Relaxed surfaces of Fe5Al8 (R-3m)

Miller indices refer to the conventional cell with roughly a = 4.2 Å, c = 33.4 Å. A slab's termination, or an adsorbate's site, needn't be the most stable one. Unless it was free, the lattice is the bulk crystal's, which may come from another functional.

A (1 0 -1 13) slab (80 Al and 50 Fe atoms), relaxed in r2SCAN:
130
Lattice="8.2608 0 0 2.0025 19.2456 0 0 0 22.9224" pbc="T T F"
Al 4.092 7.719 6.88
Al 8.222 7.719 6.88
Al 1.989 15.1 6.996
Al 6.12 15.1 6.996
Al 1.908 17.979 7.042
Al 6.038 17.979 7.042
Al 1.991 3.309 7.051
Al 6.122 3.309 7.051
Al 4.104 10.629 7.105
Al 8.235 10.629 7.105
Al 4.029 1.71 7.216
Al 8.16 1.71 7.216
Al 2.029 6.187 7.23
Al 6.159 6.187 7.23
Fe 2.031 12.089 7.25
Fe 6.162 12.089 7.25
Al 4.084 13.482 7.332
Al 8.215 13.482 7.332
Fe 1.9 0.234 7.37
Fe 6.03 0.234 7.37
Fe 4.082 4.639 7.374
Fe 8.213 4.639 7.374
Fe 2.035 8.967 7.425
Fe 6.165 8.967 7.425
Fe 4.039 16.439 7.376
Fe 8.17 16.439 7.376
Fe 0.152 0.156 9.246
Fe 4.283 0.156 9.246
Al 2.062 10.634 9.224
Al 6.192 10.634 9.224
Fe 4.211 3.208 9.287
Fe 8.342 3.208 9.287
Al 4.15 6.19 9.286
Al 8.28 6.19 9.286
Al 4.135 9.007 9.308
Al 8.265 9.007 9.308
Al 2.079 13.566 9.319
Al 6.21 13.566 9.319
Fe 4.167 15.064 9.298
Fe 8.297 15.064 9.298
Al 4.195 18.011 9.317
Al 8.326 18.011 9.317
Al 2.164 1.738 9.379
Al 6.294 1.738 9.379
Fe 2.073 7.574 9.449
Fe 6.203 7.574 9.449
Fe 4.134 11.978 9.449
Fe 8.264 11.978 9.449
Al 2.11 16.362 9.436
Al 6.241 16.362 9.436
Al 2.126 4.517 9.532
Al 6.257 4.517 9.532
Al 4.182 1.687 11.257
Al 8.313 1.687 11.257
Al 4.122 13.59 11.31
Al 8.253 13.59 11.31
Fe 2.068 18.039 11.301
Fe 6.198 18.039 11.301
Fe 2.111 6.109 11.412
Fe 6.242 6.109 11.412
Al 2.093 9.063 11.446
Al 6.223 9.063 11.446
Al 4.17 4.577 11.461
Al 8.301 4.577 11.461
Fe 4.148 10.511 11.461
Fe 8.279 10.511 11.461
Al 2.073 11.959 11.477
Al 6.204 11.959 11.477
Fe 2.055 14.913 11.51
Fe 6.185 14.913 11.51
Al 4.126 16.444 11.462
Al 8.257 16.444 11.462
Fe 2.098 2.983 11.622
Fe 6.228 2.983 11.622
Al 4.174 7.431 11.612
Al 8.305 7.431 11.612
Al 2.112 0.089 11.665
Al 6.242 0.089 11.665
Al 2.04 16.505 13.391
Al 6.17 16.505 13.391
Al 4.13 0.038 13.543
Al 8.26 0.038 13.543
Al 2.056 4.66 13.487
Al 6.186 4.66 13.487
Fe 4.162 9.043 13.474
Fe 8.293 9.043 13.474
Fe 2.093 13.448 13.473
Fe 6.224 13.448 13.473
Al 4.101 3.01 13.605
Al 8.231 3.01 13.605
Fe 4.13 5.957 13.624
Fe 8.26 5.957 13.624
Al 2.087 7.456 13.603
Al 6.217 7.456 13.603
Al 4.162 12.015 13.614
Al 8.292 12.015 13.614
Al 4.147 14.832 13.637
Al 8.277 14.832 13.637
Fe 4.085 17.813 13.636
Fe 8.215 17.813 13.636
Fe 2.011 1.62 13.676
Fe 6.142 1.62 13.676
Al 2.104 10.387 13.699
Al 6.235 10.387 13.699
Fe 4.257 4.583 15.546
Fe 8.388 4.583 15.546
Fe 2.131 12.054 15.497
Fe 6.262 12.054 15.497
Fe 4.214 16.383 15.548
Fe 8.345 16.383 15.548
Fe 0.264 1.542 15.553
Fe 4.394 1.542 15.553
Al 4.212 7.539 15.591
Al 8.343 7.539 15.591
Al 2.265 0.066 15.706
Al 6.395 0.066 15.706
Fe 2.135 8.933 15.673
Fe 6.265 8.933 15.673
Al 2.137 14.835 15.692
Al 6.268 14.835 15.692
Al 4.192 10.392 15.817
Al 8.323 10.392 15.817
Al 2.258 3.042 15.88
Al 6.389 3.042 15.88
Al 2.177 5.922 15.926
Al 6.307 5.922 15.926
Al 2.175 17.713 15.872
Al 6.305 17.713 15.872
Al 4.205 13.302 16.043
Al 8.335 13.302 16.043

A (1 0 -1 13) slab with F added as an adsorbate (80 Al, 1 F and 50 Fe atoms, net moment 0.8 μB), relaxed in r2SCAN with the first 78 atoms held:
131
Lattice="8.2608 0 0 2.0025 19.2456 0 0 0 22.9224" pbc="T T F"
Al 4.092 7.719 5.63
Al 8.222 7.719 5.63
Al 1.989 15.1 5.746
Al 6.12 15.1 5.746
Al 1.991 3.309 5.801
Al 6.122 3.309 5.801
Al 1.908 17.979 5.792
Al 6.038 17.979 5.792
Al 4.104 10.629 5.855
Al 8.235 10.629 5.855
Al 4.029 1.71 5.966
Al 8.16 1.71 5.966
Al 2.029 6.187 5.98
Al 6.159 6.187 5.98
Fe 2.031 12.089 6
Fe 6.162 12.089 6
Fe 1.9 0.234 6.12
Fe 6.03 0.234 6.12
Fe 4.082 4.639 6.124
Fe 8.213 4.639 6.124
Al 4.084 13.482 6.082
Al 8.215 13.482 6.082
Fe 4.039 16.439 6.126
Fe 8.17 16.439 6.126
Fe 2.035 8.967 6.175
Fe 6.165 8.967 6.175
Fe 0.152 0.156 7.996
Fe 4.283 0.156 7.996
Fe 4.211 3.208 8.037
Fe 8.342 3.208 8.037
Al 4.15 6.19 8.036
Al 8.28 6.19 8.036
Al 2.062 10.634 7.974
Al 6.192 10.634 7.974
Fe 4.167 15.064 8.048
Fe 8.297 15.064 8.048
Al 2.164 1.738 8.129
Al 6.294 1.738 8.129
Al 4.135 9.007 8.058
Al 8.265 9.007 8.058
Al 2.079 13.566 8.069
Al 6.21 13.566 8.069
Al 4.195 18.011 8.067
Al 8.326 18.011 8.067
Fe 2.073 7.574 8.199
Fe 6.203 7.574 8.199
Fe 4.134 11.978 8.199
Fe 8.264 11.978 8.199
Al 2.11 16.362 8.186
Al 6.241 16.362 8.186
Al 2.126 4.517 8.282
Al 6.257 4.517 8.282
Al 4.182 1.687 10.007
Al 8.313 1.687 10.007
Al 4.122 13.59 10.06
Al 8.253 13.59 10.06
Fe 2.068 18.039 10.051
Fe 6.198 18.039 10.051
Al 4.17 4.577 10.211
Al 8.301 4.577 10.211
Fe 2.111 6.109 10.162
Fe 6.242 6.109 10.162
Al 2.093 9.063 10.196
Al 6.223 9.063 10.196
Fe 4.148 10.511 10.211
Fe 8.279 10.511 10.211
Al 2.073 11.959 10.227
Al 6.204 11.959 10.227
Al 4.126 16.444 10.212
Al 8.257 16.444 10.212
Fe 2.055 14.913 10.26
Fe 6.185 14.913 10.26
Al 2.112 0.089 10.415
Al 6.242 0.089 10.415
Fe 2.098 2.983 10.372
Fe 6.228 2.983 10.372
Al 4.174 7.431 10.362
Al 8.305 7.431 10.362
Al 6.19 4.643 12.235
Al 2.062 4.659 12.238
Fe 4.159 9.022 12.214
Fe 6.244 13.431 12.182
Fe 2.083 13.464 12.218
Al 2.059 16.477 12.156
Al 6.161 16.502 12.164
Al 4.144 0.027 12.294
Al 8.258 0.033 12.3
Al 4.103 3 12.344
Al 6.181 7.417 12.324
Al 8.301 12.005 12.349
Al 8.266 14.84 12.348
Fe 4.079 17.838 12.341
Fe 2.021 1.605 12.435
Fe 6.156 1.627 12.421
Al 8.249 3.006 12.359
Fe 4.132 5.945 12.384
Fe 8.256 5.966 12.367
Al 2.101 7.447 12.374
Fe 8.22 9.063 12.373
Al 6.148 10.459 12.378
Al 4.168 14.815 12.42
Fe 8.226 17.786 12.428
Al 2.144 10.408 12.471
Al 4.154 12.126 12.51
Fe 6.264 12.059 14.233
Fe 0.306 1.543 14.306
Fe 4.412 1.53 14.3
Fe 4.309 4.538 14.289
Fe 8.443 4.604 14.292
Al 4.279 7.572 14.335
Fe 6.482 8.98 14.282
Fe 2.217 12.101 14.271
Fe 8.356 16.267 14.321
Fe 4.274 16.489 14.258
Al 2.279 0.008 14.45
Al 8.425 7.413 14.425
Fe 2.137 8.904 14.436
Al 6.108 14.705 14.426
Al 6.44 0.109 14.473
Al 2.361 14.739 14.478
Al 2.293 3.037 14.63
Al 6.44 3.025 14.635
Al 4.229 10.33 14.554
Al 2.157 17.663 14.63
Al 6.385 17.718 14.642
Al 2.283 5.889 14.697
Al 6.328 5.873 14.686
Al 8.453 10.526 14.655
Al 8.382 13.409 14.709
Al 4.26 13.004 15.558
F 4.268 13.041 17.221

A (1 0 -1 13) slab with F added as an adsorbate (80 Al, 1 F and 50 Fe atoms, net moment 0.6 μB), relaxed in r2SCAN with the first 78 atoms held:
131
Lattice="8.2608 0 0 2.0025 19.2456 0 0 0 22.9224" pbc="T T F"
Al 4.092 7.719 5.63
Al 8.222 7.719 5.63
Al 1.989 15.1 5.746
Al 6.12 15.1 5.746
Al 1.991 3.309 5.801
Al 6.122 3.309 5.801
Al 1.908 17.979 5.792
Al 6.038 17.979 5.792
Al 4.104 10.629 5.855
Al 8.235 10.629 5.855
Al 4.029 1.71 5.966
Al 8.16 1.71 5.966
Al 2.029 6.187 5.98
Al 6.159 6.187 5.98
Fe 2.031 12.089 6
Fe 6.162 12.089 6
Fe 1.9 0.234 6.12
Fe 6.03 0.234 6.12
Fe 4.082 4.639 6.124
Fe 8.213 4.639 6.124
Al 4.084 13.482 6.082
Al 8.215 13.482 6.082
Fe 4.039 16.439 6.126
Fe 8.17 16.439 6.126
Fe 2.035 8.967 6.175
Fe 6.165 8.967 6.175
Fe 0.152 0.156 7.996
Fe 4.283 0.156 7.996
Fe 4.211 3.208 8.037
Fe 8.342 3.208 8.037
Al 4.15 6.19 8.036
Al 8.28 6.19 8.036
Al 2.062 10.634 7.974
Al 6.192 10.634 7.974
Fe 4.167 15.064 8.048
Fe 8.297 15.064 8.048
Al 2.164 1.738 8.129
Al 6.294 1.738 8.129
Al 4.135 9.007 8.058
Al 8.265 9.007 8.058
Al 2.079 13.566 8.069
Al 6.21 13.566 8.069
Al 4.195 18.011 8.067
Al 8.326 18.011 8.067
Fe 2.073 7.574 8.199
Fe 6.203 7.574 8.199
Fe 4.134 11.978 8.199
Fe 8.264 11.978 8.199
Al 2.11 16.362 8.186
Al 6.241 16.362 8.186
Al 2.126 4.517 8.282
Al 6.257 4.517 8.282
Al 4.182 1.687 10.007
Al 8.313 1.687 10.007
Al 4.122 13.59 10.06
Al 8.253 13.59 10.06
Fe 2.068 18.039 10.051
Fe 6.198 18.039 10.051
Al 4.17 4.577 10.211
Al 8.301 4.577 10.211
Fe 2.111 6.109 10.162
Fe 6.242 6.109 10.162
Al 2.093 9.063 10.196
Al 6.223 9.063 10.196
Fe 4.148 10.511 10.211
Fe 8.279 10.511 10.211
Al 2.073 11.959 10.227
Al 6.204 11.959 10.227
Al 4.126 16.444 10.212
Al 8.257 16.444 10.212
Fe 2.055 14.913 10.26
Fe 6.185 14.913 10.26
Al 2.112 0.089 10.415
Al 6.242 0.089 10.415
Fe 2.098 2.983 10.372
Fe 6.228 2.983 10.372
Al 4.174 7.431 10.362
Al 8.305 7.431 10.362
Al 2.043 16.509 12.141
Al 6.172 16.514 12.136
Al 2.051 4.652 12.233
Al 6.187 4.651 12.24
Fe 4.172 9.026 12.225
Fe 2.096 13.465 12.206
Fe 6.24 13.456 12.221
Al 4.13 0.04 12.288
Al 8.26 0.04 12.292
Al 8.229 3.002 12.348
Al 6.222 7.431 12.342
Fe 8.312 9.063 12.251
Al 4.171 12.031 12.349
Fe 2.012 1.621 12.423
Fe 6.139 1.62 12.422
Al 4.1 3.007 12.352
Fe 4.118 5.937 12.357
Fe 8.264 5.941 12.352
Al 2.079 7.456 12.366
Al 8.306 11.987 12.402
Al 4.156 14.839 12.388
Al 8.284 14.842 12.378
Fe 4.084 17.819 12.379
Fe 8.217 17.818 12.385
Al 2.132 10.374 12.487
Al 6.229 10.371 12.476
Fe 2.196 12.139 14.221
Fe 6.304 12.094 14.239
Fe 0.268 1.543 14.303
Fe 4.395 1.534 14.301
Fe 4.261 4.574 14.288
Fe 8.373 4.574 14.285
Al 4.209 7.464 14.323
Al 8.32 7.491 14.298
Fe 4.229 16.403 14.292
Fe 8.362 16.389 14.293
Fe 6.206 8.834 14.406
Al 2.171 14.852 14.448
Al 6.278 14.874 14.436
Al 2.27 0.069 14.453
Al 6.405 0.074 14.457
Fe 2.173 8.876 14.509
Al 4.259 10.414 14.527
Al 2.261 3.037 14.627
Al 6.385 3.03 14.632
Al 2.184 17.722 14.625
Al 6.322 17.727 14.621
Al 2.162 5.886 14.683
Al 6.301 5.907 14.696
Al 8.127 10.357 14.654
Al 4.252 13.325 14.81
Al 8.345 13.366 14.77
F 1.062 10.108 15.908

A (1 0 -1 13) slab with F added as an adsorbate (80 Al, 1 F and 50 Fe atoms, net moment 1.2 μB), relaxed in r2SCAN with the first 78 atoms held:
131
Lattice="8.2608 0 0 2.0025 19.2456 0 0 0 22.9224" pbc="T T F"
Al 4.092 7.719 5.63
Al 8.222 7.719 5.63
Al 1.989 15.1 5.746
Al 6.12 15.1 5.746
Al 1.991 3.309 5.801
Al 6.122 3.309 5.801
Al 1.908 17.979 5.792
Al 6.038 17.979 5.792
Al 4.104 10.629 5.855
Al 8.235 10.629 5.855
Al 4.029 1.71 5.966
Al 8.16 1.71 5.966
Al 2.029 6.187 5.98
Al 6.159 6.187 5.98
Fe 2.031 12.089 6
Fe 6.162 12.089 6
Fe 1.9 0.234 6.12
Fe 6.03 0.234 6.12
Fe 4.082 4.639 6.124
Fe 8.213 4.639 6.124
Al 4.084 13.482 6.082
Al 8.215 13.482 6.082
Fe 4.039 16.439 6.126
Fe 8.17 16.439 6.126
Fe 2.035 8.967 6.175
Fe 6.165 8.967 6.175
Fe 0.152 0.156 7.996
Fe 4.283 0.156 7.996
Fe 4.211 3.208 8.037
Fe 8.342 3.208 8.037
Al 4.15 6.19 8.036
Al 8.28 6.19 8.036
Al 2.062 10.634 7.974
Al 6.192 10.634 7.974
Fe 4.167 15.064 8.048
Fe 8.297 15.064 8.048
Al 2.164 1.738 8.129
Al 6.294 1.738 8.129
Al 4.135 9.007 8.058
Al 8.265 9.007 8.058
Al 2.079 13.566 8.069
Al 6.21 13.566 8.069
Al 4.195 18.011 8.067
Al 8.326 18.011 8.067
Fe 2.073 7.574 8.199
Fe 6.203 7.574 8.199
Fe 4.134 11.978 8.199
Fe 8.264 11.978 8.199
Al 2.11 16.362 8.186
Al 6.241 16.362 8.186
Al 2.126 4.517 8.282
Al 6.257 4.517 8.282
Al 4.182 1.687 10.007
Al 8.313 1.687 10.007
Al 4.122 13.59 10.06
Al 8.253 13.59 10.06
Fe 2.068 18.039 10.051
Fe 6.198 18.039 10.051
Al 4.17 4.577 10.211
Al 8.301 4.577 10.211
Fe 2.111 6.109 10.162
Fe 6.242 6.109 10.162
Al 2.093 9.063 10.196
Al 6.223 9.063 10.196
Fe 4.148 10.511 10.211
Fe 8.279 10.511 10.211
Al 2.073 11.959 10.227
Al 6.204 11.959 10.227
Al 4.126 16.444 10.212
Al 8.257 16.444 10.212
Fe 2.055 14.913 10.26
Fe 6.185 14.913 10.26
Al 2.112 0.089 10.415
Al 6.242 0.089 10.415
Fe 2.098 2.983 10.372
Fe 6.228 2.983 10.372
Al 4.174 7.431 10.362
Al 8.305 7.431 10.362
Al 2.011 16.531 12.143
Al 2.061 4.647 12.23
Al 6.197 4.66 12.244
Fe 8.282 9.022 12.213
Fe 6.183 13.471 12.226
Al 6.201 16.492 12.161
Al 0.022 0.043 12.297
Al 4.117 0.044 12.286
Al 8.237 3.004 12.343
Al 2.069 7.422 12.344
Al 1.998 10.425 12.31
Al 4.175 11.952 12.34
Al 8.221 12.029 12.34
Al 4.114 14.88 12.335
Fe 8.209 17.875 12.328
Fe 2.029 1.631 12.415
Fe 6.151 1.612 12.432
Al 4.119 3.013 12.362
Fe 4.13 5.96 12.361
Fe 8.27 5.952 12.385
Al 6.221 7.443 12.358
Fe 4.076 9.069 12.355
Fe 2.093 13.4 12.369
Al 8.3 14.8 12.448
Fe 4.09 17.784 12.419
Al 6.25 10.335 12.52
Fe 6.36 12.098 14.239
Fe 8.359 16.523 14.205
Fe 4.429 1.535 14.301
Fe 0.278 1.551 14.308
Fe 8.423 4.544 14.292
Fe 4.322 4.605 14.293
Al 8.452 7.565 14.343
Fe 2.323 9.072 14.284
Fe 2.326 11.789 14.259
Fe 4.267 16.322 14.327
Al 4.26 7.447 14.41
Fe 6.318 8.812 14.449
Al 6.425 0.037 14.45
Al 2.291 0.116 14.46
Al 6.428 14.835 14.474
Al 2.311 3.03 14.629
Al 6.412 3.043 14.632
Al 8.326 10.349 14.569
Al 4.281 13.393 14.609
Al 2.142 14.966 14.585
Al 6.302 17.739 14.631
Al 2.209 5.845 14.693
Al 6.405 5.938 14.689
Al 4.447 10.411 14.701
Al 2.247 17.728 14.651
Al 8.467 13.154 14.811
F 9.561 14.01 16.002

A (1 0 -1 13) slab (80 Al and 50 Fe atoms, net moment 1 μB), relaxed in r2SCAN with the first 78 atoms held:
130
Lattice="8.2608 0 0 2.0025 19.2456 0 0 0 22.9224" pbc="T T F"
Al 4.092 7.719 5.63
Al 8.222 7.719 5.63
Al 1.989 15.1 5.746
Al 6.12 15.1 5.746
Al 1.991 3.309 5.801
Al 6.122 3.309 5.801
Al 1.908 17.979 5.792
Al 6.038 17.979 5.792
Al 4.104 10.629 5.855
Al 8.235 10.629 5.855
Al 4.029 1.71 5.966
Al 8.16 1.71 5.966
Al 2.029 6.187 5.98
Al 6.159 6.187 5.98
Fe 2.031 12.089 6
Fe 6.162 12.089 6
Fe 1.9 0.234 6.12
Fe 6.03 0.234 6.12
Fe 4.082 4.639 6.124
Fe 8.213 4.639 6.124
Al 4.084 13.482 6.082
Al 8.215 13.482 6.082
Fe 4.039 16.439 6.126
Fe 8.17 16.439 6.126
Fe 2.035 8.967 6.175
Fe 6.165 8.967 6.175
Fe 0.152 0.156 7.996
Fe 4.283 0.156 7.996
Fe 4.211 3.208 8.037
Fe 8.342 3.208 8.037
Al 4.15 6.19 8.036
Al 8.28 6.19 8.036
Al 2.062 10.634 7.974
Al 6.192 10.634 7.974
Fe 4.167 15.064 8.048
Fe 8.297 15.064 8.048
Al 2.164 1.738 8.129
Al 6.294 1.738 8.129
Al 4.135 9.007 8.058
Al 8.265 9.007 8.058
Al 2.079 13.566 8.069
Al 6.21 13.566 8.069
Al 4.195 18.011 8.067
Al 8.326 18.011 8.067
Fe 2.073 7.574 8.199
Fe 6.203 7.574 8.199
Fe 4.134 11.978 8.199
Fe 8.264 11.978 8.199
Al 2.11 16.362 8.186
Al 6.241 16.362 8.186
Al 2.126 4.517 8.282
Al 6.257 4.517 8.282
Al 4.182 1.687 10.007
Al 8.313 1.687 10.007
Al 4.122 13.59 10.06
Al 8.253 13.59 10.06
Fe 2.068 18.039 10.051
Fe 6.198 18.039 10.051
Al 4.17 4.577 10.211
Al 8.301 4.577 10.211
Fe 2.111 6.109 10.162
Fe 6.242 6.109 10.162
Al 2.093 9.063 10.196
Al 6.223 9.063 10.196
Fe 4.148 10.511 10.211
Fe 8.279 10.511 10.211
Al 2.073 11.959 10.227
Al 6.204 11.959 10.227
Al 4.126 16.444 10.212
Al 8.257 16.444 10.212
Fe 2.055 14.913 10.26
Fe 6.185 14.913 10.26
Al 2.112 0.089 10.415
Al 6.242 0.089 10.415
Fe 2.098 2.983 10.372
Fe 6.228 2.983 10.372
Al 4.174 7.431 10.362
Al 8.305 7.431 10.362
Al 2.048 16.5 12.142
Al 6.172 16.512 12.142
Al 6.194 4.644 12.234
Al 2.061 4.659 12.238
Fe 4.162 9.038 12.21
Fe 6.232 13.436 12.219
Fe 2.094 13.463 12.226
Al 4.143 0.038 12.295
Al 8.263 0.038 12.287
Al 4.105 3.003 12.343
Al 6.174 7.417 12.318
Fe 2.024 1.612 12.427
Fe 6.157 1.626 12.424
Al 8.25 3.006 12.363
Fe 4.132 5.941 12.387
Fe 8.258 5.976 12.375
Al 2.108 7.45 12.377
Fe 8.22 9.035 12.362
Al 6.181 10.444 12.382
Al 4.137 12.037 12.374
Al 8.306 12.013 12.361
Al 4.162 14.832 12.395
Al 8.277 14.838 12.379
Fe 4.088 17.823 12.382
Fe 8.223 17.808 12.394
Al 2.112 10.371 12.476
Fe 6.315 12.037 14.234
Fe 2.188 12.077 14.244
Fe 0.3 1.525 14.301
Fe 4.424 1.549 14.306
Fe 4.315 4.532 14.292
Fe 8.445 4.608 14.296
Al 4.281 7.578 14.331
Fe 6.465 8.967 14.29
Fe 4.258 16.404 14.292
Fe 8.378 16.367 14.302
Al 8.432 7.427 14.437
Al 6.294 14.833 14.437
Al 2.301 0.061 14.463
Al 6.426 0.079 14.459
Fe 2.161 8.905 14.454
Al 4.241 10.361 14.546
Al 2.199 14.838 14.452
Al 2.286 3.033 14.628
Al 6.451 3.028 14.634
Al 8.448 10.477 14.645
Al 2.202 17.716 14.616
Al 6.35 17.718 14.627
Al 2.288 5.89 14.695
Al 6.332 5.885 14.678
Al 4.262 13.277 14.825
Al 8.386 13.328 14.778
